Relaxed structures from a DFT study of the gas-phase abstraction ZnCl2 + H → ZnCl + HCl

They can include metastable forms and fragments. Learned potentials proposed many of the starting structures.

The reactants' complex (2 Cl, 1 H and 1 Zn atoms, doublet), relaxed in ωB97X-D3(BJ):
4
pbc="F F F"
Zn -0.011 -0.347 -0.247
Cl -1.636 -1.226 0.745
Cl 1.606 0.248 -1.443
H 0.04 1.325 0.945
